Relaxed surfaces of Ni12As4GeGa7 (P1)

Miller indices refer to the conventional cell with roughly a = 5.3 Å, b = 10.3 Å, c = 5.8 Å, alpha = 90.0°, beta = 90.0°, gamma = 90.0°. A slab's termination, or an adsorbate's site, needn't be the most stable one. Unless it was free, the lattice is the bulk crystal's, which may come from another functional.

A (001) slab (8 As, 14 Ga, 2 Ge and 24 Ni atoms), relaxed in r2SCAN with the first 21 atoms held:
48
Lattice="5.3012 0 0 0.0118 10.3912 0 0 0 24.7795" pbc="T T F"
Ga 1.026 0.785 10.068
Ga 1.049 4.409 10.074
Ni 2.604 2.591 10.625
Ni 2.638 6.202 10.57
Ni 2.633 9.406 10.598
Ni 5.263 6.223 11.231
Ni 5.253 2.612 11.279
Ni 5.282 9.371 11.282
Ga 3.692 0.779 11.834
Ga 3.69 4.414 11.819
As 3.626 7.809 11.99
As 1.67 2.61 12.79
Ga 1.628 5.963 12.898
Ga 1.621 9.598 12.974
Ni 0.039 1.008 13.51
Ni 0.022 4.219 13.526
Ni 0.043 7.741 13.515
Ni 2.679 1.007 14.182
Ni 2.698 4.212 14.183
Ni 2.725 7.754 14.161
Ga 4.279 9.608 14.71
As 1.671 2.659 6.702
Ga 1.569 5.941 7.465
Ga 1.535 9.665 7.54
Ni 0.156 1.224 7.79
Ni 0.122 4.043 7.823
Ni 0.067 7.772 7.865
Ni 2.63 1.254 8.315
Ni 2.667 4.001 8.334
Ni 2.72 7.794 8.37
Ge 4.148 5.912 8.689
Ga 4.158 9.715 8.66
As 4.313 2.581 9.154
As 1.033 7.819 9.939
Ge 4.256 5.97 14.708
As 4.3 2.585 14.848
As 1.016 7.797 15.641
Ga 1.15 0.676 16.107
Ga 1.153 4.482 16.124
Ni 2.595 2.587 16.406
Ni 2.673 6.385 16.421
Ni 2.678 9.152 16.466
Ni 5.24 2.583 16.93
Ni 5.142 6.378 16.937
Ni 5.146 9.158 16.984
Ga 3.767 0.723 17.252
Ga 3.763 4.433 17.307
As 3.609 7.753 18.088

A (001) slab (8 As, 14 Ga, 2 Ge and 24 Ni atoms), relaxed in r2SCAN with the first 18 atoms held:
48
Lattice="5.3012 0 0 0.0118 10.3912 0 0 0 24.8276" pbc="T T F"
Ni 0.039 1.008 10.632
Ni 0.022 4.219 10.649
Ni 0.043 7.741 10.637
Ni 2.679 1.007 11.305
Ni 2.698 4.212 11.305
Ni 2.725 7.754 11.283
Ga 4.279 9.608 11.832
Ge 4.28 5.967 11.861
As 4.324 2.581 12.038
As 1.012 7.813 12.79
Ga 1.028 0.774 12.99
Ga 1.052 4.398 12.996
Ni 2.606 2.58 13.547
Ni 2.641 6.191 13.493
Ni 2.636 9.395 13.52
Ni 5.256 2.601 14.201
Ni 5.266 6.212 14.153
Ni 5.284 9.359 14.204
As 0.96 7.829 6.699
Ga 1.1 4.455 7.538
Ga 1.087 0.753 7.59
Ni 2.481 6.413 7.803
Ni 2.485 9.208 7.828
Ni 2.581 2.601 7.9
Ni 5.301 6.439 8.303
Ni 5.228 2.615 8.434
Ni 0.013 9.165 8.366
Ga 3.788 0.695 8.729
Ga 3.799 4.521 8.669
As 3.635 7.802 9.142
As 1.642 2.619 9.983
Ga 1.606 5.966 10.058
Ga 1.597 9.59 10.141
Ga 3.724 0.773 14.71
Ga 3.718 4.412 14.72
As 3.646 7.792 14.85
As 1.677 2.61 15.671
Ga 1.558 5.87 16.022
Ga 1.523 9.644 16.155
Ni 0.049 7.705 16.434
Ni 0.022 1.211 16.477
Ni 0.007 3.99 16.499
Ni 2.824 1.195 16.99
Ni 2.848 4.004 17.003
Ni 2.768 7.73 16.956
Ga 4.21 9.639 17.22
Ge 4.219 5.896 17.361
As 4.368 2.555 18.115

A (10-1) slab (12 As, 21 Ga, 3 Ge and 36 Ni atoms), relaxed in r2SCAN with the first 27 atoms held:
72
Lattice="7.8593 0 0 0.0067 10.3912 0 0 0 25.609" pbc="T T F"
Ga 6.859 5.981 10.795
Ga 6.845 9.606 10.785
As 6.676 2.567 10.902
As 2.148 2.576 11.401
Ni 0.449 0.982 11.606
Ni 4.433 2.641 11.64
Ni 0.437 4.186 11.631
Ga 2.071 5.971 11.566
Ni 4.433 6.164 11.619
Ni 0.459 7.797 11.572
Ni 4.437 9.374 11.646
Ga 2.088 9.606 11.561
Ni 2.741 1.013 13.099
Ni 2.696 4.16 13.123
Ni 2.73 7.772 13.086
Ni 6.715 9.371 13.14
Ga 5.097 0.782 13.168
Ni 6.721 2.624 13.183
Ga 5.051 4.417 13.227
Ni 6.723 6.166 13.151
As 5.004 7.77 13.334
Ge 0.339 4.408 13.942
As 0.504 7.794 13.858
Ga 0.312 0.767 13.957
Ga 2.578 5.973 14.707
Ga 2.563 9.598 14.697
As 2.394 2.558 14.814
As 3.068 2.669 6.941
As 6.69 2.596 7.26
Ni 4.807 1.384 7.79
Ni 0.986 2.607 7.795
Ni 4.843 3.905 7.776
Ni 4.512 7.719 7.795
Ga 6.062 5.909 7.893
As 2.156 7.776 7.968
Ga 5.832 9.698 7.97
Ga 1.602 0.821 9.121
Ni 7.053 1.095 9.133
Ni 6.747 7.823 9.073
Ni 3.339 9.521 9.125
Ni 7.035 4.095 9.172
Ga 1.548 4.375 9.161
Ni 3.288 6.049 9.239
Ni 3.167 2.639 9.28
Ni 0.851 6.527 9.419
Ni 0.898 9.067 9.456
Ge 4.688 4.352 10.036
As 4.647 7.794 10.025
Ga 4.648 0.852 10.087
As 5.717 2.541 15.324
Ga 5.665 9.543 15.331
Ni 4.031 0.95 15.522
Ni 4.019 4.183 15.495
Ga 5.646 5.979 15.498
Ni 0.153 6.238 15.538
Ni 4.027 7.771 15.498
Ni 0.151 2.637 15.586
Ni 0.2 9.309 15.609
Ni 6.496 0.853 16.687
Ga 0.959 0.784 17.04
Ni 6.215 4.078 16.975
Ni 2.484 5.945 17.043
Ni 6.291 7.911 17.002
Ni 2.516 9.291 17.021
Ni 2.393 2.837 17.055
Ga 0.681 4.401 17.184
As 0.778 7.687 17.375
Ge 4.025 4.251 17.847
As 4.043 7.589 17.838
Ga 3.455 1.039 17.959
Ga 5.293 9.829 18.129
Ga 6.626 5.973 18.22

A (01-1) slab (12 As, 21 Ga, 3 Ge and 36 Ni atoms), relaxed in r2SCAN with the first 24 atoms held:
72
Lattice="5.3012 0 0 0.009 11.9098 0 0 0 28.2012" pbc="T T F"
Ni 0.024 0.296 12.082
Ni 2.636 6.254 12.05
Ga 1.63 2.126 12.383
Ga 1.04 8.057 12.449
As 3.629 4.181 12.488
As 4.335 10.099 12.498
Ni 5.284 5.889 12.63
Ni 2.71 11.881 12.652
Ni 0.046 3.379 13.787
Ni 2.618 9.364 13.815
Ge 4.283 1.234 13.992
Ga 3.707 7.193 13.989
Ga 1.624 5.264 14.219
Ga 1.063 11.22 14.219
Ni 2.728 3.075 14.358
Ni 5.268 9.063 14.397
Ni 2.644 0.634 15.526
Ni 0.053 6.577 15.564
As 1.015 2.393 15.702
Ga 4.281 4.428 15.74
As 1.685 8.326 15.715
Ga 3.705 10.375 15.746
Ni 5.269 0.331 16.113
Ni 2.694 6.248 16.151
As 4.04 0.571 7.035
As 3.942 6.551 6.972
Ni 0.21 2.254 7.515
Ga 1.598 4.226 7.609
Ni 2.385 8.112 7.555
Ga 1.064 10.118 7.767
Ni 2.902 2.315 8.023
Ni 5.039 8.205 8.115
Ni 0.154 5.891 8.644
Ni 2.495 11.903 8.67
Ge 4.369 3.844 8.839
Ga 3.579 9.82 8.815
Ni 2.836 5.749 9.018
Ni 5.145 11.733 9.075
Ga 1.139 1.813 9.551
Ga 1.535 7.722 9.621
Ga 3.701 1.195 10.547
Ni 2.695 3.429 10.483
Ga 4.252 7.17 10.529
Ni 5.292 9.371 10.508
As 1.087 5.125 10.644
As 1.602 11.073 10.668
Ni 5.235 3.117 11.093
Ni 2.72 9.051 11.148
Ni 2.628 3.423 17.088
Ni 0.044 9.401 17.15
As 3.646 1.356 17.548
Ga 1.645 11.223 17.486
Ga 1.042 5.234 17.563
As 4.32 7.296 17.569
Ni 5.298 3.047 17.673
Ni 2.723 9.068 17.683
Ga 3.783 4.539 18.839
Ni 0.094 0.589 18.897
Ni 2.565 6.58 18.925
Ge 4.245 10.444 18.989
Ga 1.667 2.482 19.318
Ga 1.084 8.471 19.32
Ni 2.725 0.333 19.457
Ni 5.269 6.365 19.506
Ni 0.224 4.004 20.33
Ga 4.305 1.957 20.543
Ni 2.546 9.924 20.451
Ga 3.654 7.825 20.662
Ni 2.866 3.833 20.838
Ni 5.187 9.665 20.927
As 1.606 5.743 21.039
As 1.078 11.643 20.989

A (1-20) slab (12 As, 21 Ga, 3 Ge and 36 Ni atoms), relaxed in r2SCAN with the first 28 atoms held:
72
Lattice="5.7997 0 0 0.025 14.837 0 0 0 25.0566" pbc="T T F"
Ge 2.366 13.709 10.517
Ni 4.035 3.831 10.641
Ni 1.784 11.349 10.703
Ga 3.48 1.448 10.85
Ga 0.593 9.271 11.244
Ni 1.125 6.888 11.431
As 5.413 11.956 11.371
Ni 4.658 14.238 11.385
As 2.527 5.058 11.843
Ni 4.017 10.132 11.814
Ni 1.79 2.757 11.868
Ga 3.484 7.754 11.959
Ga 0.502 0.769 12.367
Ni 4.69 5.707 12.512
Ni 1.139 13.228 12.527
Ga 5.226 3.327 12.705
Ga 2.33 11.158 13.115
Ni 3.974 1.327 13.243
Ni 1.798 8.772 13.28
As 3.292 13.866 13.259
Ni 4.703 12.046 13.644
Ni 1.135 4.627 13.71
As 0.402 6.931 13.716
Ga 5.251 9.658 13.824
Ge 2.344 2.656 14.229
Ni 1.762 0.296 14.415
Ni 4.038 7.615 14.354
Ga 3.482 5.232 14.562
Ga 3.029 12.026 7.298
As 5.109 8.267 7.402
Ga 0.098 4.637 7.598
Ni 4.588 10.388 7.872
As 2.805 0.977 7.983
Ni 1.287 2.68 8.025
Ga 3.407 3.762 8.166
Ni 4.005 6.113 8.187
Ni 1.842 13.755 8.28
Ni 0.585 6.793 8.41
Ga 0.508 11.804 8.468
Ni 0.984 9.398 8.85
Ni 4.747 1.814 8.866
Ga 5.29 14.32 8.965
Ga 2.494 7.405 9.43
Ni 1.855 4.959 9.522
As 3.145 10.016 9.516
Ni 4.006 12.36 9.575
Ni 1.199 0.86 9.948
Ni 4.692 8.286 9.874
As 0.401 3.118 10.067
Ga 5.201 5.858 10.201
Ga 0.641 13.083 14.853
As 5.381 0.942 15.032
Ni 4.559 3.183 15.159
Ni 1.133 10.647 15.196
Ni 1.786 6.559 15.548
As 2.669 8.908 15.575
Ga 3.324 11.517 15.644
Ni 3.95 13.96 15.577
Ni 1.058 2.296 16.143
Ga 0.451 4.624 16.125
Ni 4.837 9.53 16.222
Ga 5.242 7.141 16.59
Ni 5.252 12.115 16.626
Ni 3.889 5.193 16.841
Ga 2.374 0.337 16.923
Ni 1.818 12.817 16.883
Ni 4.518 1.391 17.083
As 2.989 3.085 17.113
Ni 1.22 8.507 17.219
Ga 5.704 14.252 17.492
As 0.716 10.652 17.667
Ge 2.674 6.841 17.799

A (011) slab (12 As, 21 Ga, 3 Ge and 36 Ni atoms), relaxed in r2SCAN with the first 24 atoms held:
72
Lattice="5.3012 0 0 0.0146 11.8905 0 0 0 28.2607" pbc="T T F"
Ni 0.039 1.427 12.089
Ni 2.641 7.347 12.058
As 4.324 3.486 12.549
Ga 1.052 5.539 12.499
As 3.629 9.442 12.514
Ga 1.624 11.483 12.5
Ni 5.266 7.687 12.625
Ni 2.679 1.754 12.677
Ni 2.606 4.221 13.868
Ni 0.046 10.127 13.878
Ga 4.267 0.449 14.01
Ga 3.693 6.395 14.02
Ga 1.63 8.273 14.207
Ga 1.028 2.373 14.262
Ni 5.256 4.558 14.428
Ni 2.728 10.453 14.436
Ni 2.624 1.086 15.588
Ni 0.024 7.057 15.606
As 1.673 5.294 15.748
As 1.015 11.239 15.722
Ga 3.695 3.229 15.807
Ge 4.283 9.175 15.812
Ni 5.273 1.388 16.202
Ni 2.701 7.371 16.183
As 4.209 0.938 7.201
As 3.729 6.849 7.197
Ni 2.492 4.931 7.281
Ni 0.234 10.971 7.405
Ga 1.042 3.049 7.593
Ni 5.19 5.116 7.701
Ga 1.617 9.044 7.687
Ni 2.833 11.095 7.905
Ni 2.599 1.557 8.751
Ni 0.05 7.432 8.771
Ga 3.702 3.698 8.864
Ga 4.326 9.606 8.896
Ni 5.189 1.81 9.29
Ga 1.574 5.62 9.287
Ni 2.787 7.696 9.295
Ga 1.106 11.646 9.435
Ni 2.65 10.156 10.534
Ni 0.02 4.252 10.563
Ga 3.696 0.426 10.673
As 1.644 2.506 10.669
Ge 4.275 6.38 10.693
As 1.038 8.431 10.654
Ni 2.708 4.563 11.126
Ni 5.275 10.458 11.164
Ni 0.083 4.201 17.1
Ni 2.603 10.109 17.061
As 3.679 0.265 17.589
As 4.257 6.215 17.602
Ga 1.591 2.31 17.741
Ni 2.636 4.531 17.731
Ga 1.065 8.266 17.714
Ni 0.019 10.472 17.706
Ga 4.189 2.874 18.611
Ga 3.762 8.882 18.699
Ni 0.155 0.872 19.247
Ni 2.5 6.873 19.201
Ga 0.919 4.991 19.425
Ga 1.757 10.893 19.355
Ni 2.844 1.069 19.619
Ni 5.153 7.093 19.57
Ni 2.391 3.387 20.118
Ni 0.195 9.448 20.237
Ga 3.738 5.279 20.503
Ni 5.038 3.262 20.677
Ge 4.206 11.3 20.672
Ni 2.917 9.312 20.768
As 1.378 7.702 21.198
As 1.312 1.716 21.258

A (021) slab (12 As, 21 Ga, 3 Ge and 36 Ni atoms), relaxed in r2SCAN with the first 30 atoms held:
72
Lattice="5.3012 0 0 0.0174 15.5584 0 0 0 26.0743" pbc="T T F"
As 4.324 3.604 10.864
Ga 1.63 8.671 10.871
Ni 0.039 1.508 11.099
Ni 5.287 14.053 11.127
Ga 3.693 6.834 11.306
As 1.015 11.968 11.337
Ni 2.679 2.009 11.548
Ni 2.606 4.729 11.87
Ge 4.283 10.046 12.094
Ga 1.627 15.466 12.085
Ni 5.256 5.23 12.29
Ni 0.024 7.977 12.59
Ga 1.028 3.11 12.846
As 3.631 13.541 12.763
Ni 2.701 8.461 13.033
Ni 2.644 11.411 13.015
Ga 4.267 1.209 13.234
As 1.673 6.355 13.298
Ni 5.269 11.918 13.439
Ni 0.049 14.632 13.829
Ga 3.695 4.423 14.027
Ga 1.054 9.846 14.021
Ni 2.731 15.122 14.251
Ni 2.624 2.325 14.518
As 4.326 7.921 14.737
Ga 1.633 12.987 14.745
Ni 5.273 2.811 15
Ni 0.042 5.825 14.973
As 1 0.726 15.211
Ga 3.696 11.151 15.18
As 4.287 14.802 6.859
Ni 0.236 13.023 7.472
Ga 3.669 2.579 7.676
Ni 2.779 13.398 7.876
Ni 2.669 0.435 8.013
Ni 5.212 0.91 8.294
Ga 1.637 11.316 8.35
Ge 4.339 5.794 8.372
Ni 0.035 3.723 8.81
As 3.572 9.245 8.769
Ga 1.074 14.533 9.05
Ni 2.741 4.255 9.176
Ni 2.656 7.124 9.233
As 1.631 2.104 9.315
Ga 4.307 12.407 9.362
Ni 5.197 7.658 9.567
Ni 0.019 10.273 9.946
Ga 3.724 0.097 10.122
Ga 1.053 5.614 10.11
Ni 2.748 10.791 10.407
Ni 2.648 13.56 10.656
Ni 2.678 6.337 15.399
Ni 2.588 9.062 15.742
Ga 1.586 4.243 15.986
Ge 4.25 14.3 16.032
Ni 5.278 9.585 16.175
Ni 0.084 12.248 16.437
Ga 1.02 7.457 16.744
As 3.668 2.279 16.753
Ni 2.699 12.734 16.807
Ni 2.606 0.138 16.902
Ga 4.22 5.347 17.031
Ni 5.242 0.643 17.235
As 1.7 10.681 17.274
Ga 1.026 14.118 17.639
Ga 3.72 8.456 17.74
Ni 0.099 3.429 17.806
Ni 2.635 3.878 18.108
Ni 2.516 6.44 18.241
Ga 1.62 1.735 18.407
Ni 5.113 6.775 18.64
As 1.059 5.025 19.326

A (02-1) slab (12 As, 21 Ga, 3 Ge and 36 Ni atoms), relaxed in r2SCAN with the first 30 atoms held:
72
Lattice="5.3012 0 0 0.0061 15.5879 0 0 0 26.1082" pbc="T T F"
Ga 1.618 10.299 10.914
As 4.33 15.432 10.856
Ni 0.022 1.971 11.147
Ni 5.263 5.019 11.105
Ga 3.701 12.198 11.323
As 1.009 7.103 11.386
Ni 2.698 1.478 11.58
Ni 2.613 14.308 11.864
Ga 1.628 3.604 12.025
Ga 4.276 9.015 12.082
Ni 5.262 13.835 12.316
Ni 0.048 11.104 12.613
Ga 1.052 0.345 12.849
As 3.626 5.514 12.792
Ni 2.633 7.616 13.051
Ni 2.688 10.603 13.061
Ge 4.28 2.238 13.258
As 1.679 12.71 13.324
Ni 5.282 7.083 13.481
Ni 0.043 4.334 13.761
Ga 1.037 9.192 14.014
Ga 3.699 14.637 14.018
Ni 2.725 3.861 14.202
Ni 2.641 1.173 14.514
As 4.333 11.108 14.722
Ga 1.621 5.976 14.781
Ni 5.266 0.696 14.971
Ni 0.031 13.236 15.013
Ga 3.704 7.875 15.189
As 1.012 2.78 15.252
As 4.315 4.253 6.855
Ni 0.138 6.121 7.526
Ga 3.681 0.903 7.698
Ni 2.804 5.663 7.876
Ni 2.69 3.064 8.005
Ni 5.222 2.593 8.305
Ga 1.694 7.768 8.263
Ga 4.297 13.278 8.518
As 3.584 9.801 8.78
Ni 0.068 15.379 8.834
Ga 1.08 4.547 9.012
Ni 2.707 14.891 9.201
As 1.629 1.426 9.345
Ni 2.615 11.847 9.277
Ge 4.263 6.61 9.411
Ni 5.21 11.345 9.62
Ni 0.024 8.697 9.883
Ga 3.736 3.392 10.113
Ga 1.074 13.439 10.101
Ni 2.736 8.206 10.379
Ni 2.635 5.497 10.678
Ni 2.716 12.745 15.42
Ni 2.603 9.965 15.698
Ga 1.604 14.853 15.904
Ga 4.238 4.759 16.001
Ni 5.285 9.475 16.195
Ni 0.112 6.838 16.48
Ga 1.074 11.567 16.696
As 3.669 1.206 16.761
Ni 2.694 6.348 16.832
Ni 2.609 3.317 16.929
Ge 4.256 13.591 17.125
Ni 5.258 2.813 17.261
As 1.724 8.404 17.308
Ga 1.01 4.922 17.603
Ni 0.082 15.554 17.726
Ga 3.659 10.449 17.788
Ni 2.645 15.089 18.031
Ni 2.553 12.536 18.251
Ga 1.614 1.658 18.388
Ni 5.179 12.09 18.619
As 1.036 13.946 19.26

A (101) slab (12 As, 21 Ga, 3 Ge and 36 Ni atoms), relaxed in r2SCAN with the first 30 atoms held:
72
Lattice="7.8555 0 0 0.0226 10.3912 0 0 0 24.9685" pbc="T T F"
Ga 7.148 4.428 10.108
As 7.044 7.781 10.069
Ga 7.203 0.793 10.151
Ga 4.963 5.979 10.904
Ga 4.978 9.614 10.918
As 5.127 2.584 10.969
As 1.75 2.573 11.519
Ni 3.486 1.024 11.712
Ni 3.465 4.172 11.667
Ga 1.88 5.988 11.69
Ni 3.512 7.783 11.695
Ga 1.897 9.612 11.673
Ni 7.338 2.635 11.768
Ni 7.377 6.178 11.766
Ni 7.394 9.382 11.754
Ni 1.191 0.991 13.21
Ni 1.172 4.195 13.198
Ni 1.241 7.806 13.212
Ga 6.693 0.781 13.284
Ni 5.094 2.65 13.266
Ge 6.718 4.421 13.307
Ni 5.122 6.173 13.261
Ni 5.103 9.383 13.265
As 6.824 7.808 13.462
Ga 3.573 4.43 14.022
As 3.469 7.783 13.983
Ga 3.628 0.795 14.065
Ga 1.387 5.981 14.818
Ga 1.402 9.616 14.832
As 1.552 2.585 14.883
As 0.87 2.588 6.992
Ga 0.633 5.723 7.186
Ga 0.808 9.922 7.216
As 5.13 2.561 7.36
Ni 6.998 1.239 7.841
Ni 6.964 3.92 7.805
Ga 5.619 5.927 7.821
Ni 7.251 7.815 7.809
Ga 5.636 9.668 7.84
Ni 2.956 2.621 7.956
Ni 3.176 6.049 8.122
Ni 3.192 9.543 8.113
Ni 4.892 7.794 9.15
Ni 4.761 1.076 9.24
Ni 4.751 4.112 9.231
Ga 2.384 0.85 9.445
Ni 0.764 2.641 9.369
Ge 2.412 4.357 9.427
Ni 0.897 6.242 9.472
As 2.639 7.804 9.473
Ni 0.878 9.313 9.481
Ni 7.702 1.097 15.49
As 5.974 2.644 15.513
Ga 6.125 6.054 15.452
Ni 7.727 4.178 15.581
Ni 7.827 7.768 15.615
Ga 6.207 9.527 15.561
Ni 3.769 6.239 15.701
Ni 3.832 9.294 15.725
Ni 3.717 2.656 15.776
Ni 5.431 0.885 16.844
Ni 5.314 4.386 16.875
Ni 5.608 7.723 17.04
Ga 3.007 0.716 17.109
Ni 1.482 2.582 17.129
Ni 1.59 6.338 17.138
Ni 1.614 9.133 17.122
Ge 2.999 4.458 17.237
As 3.412 7.759 17.577
Ga 0.062 0.574 17.747
Ga 7.355 5.281 17.752
As 7.707 7.899 17.991
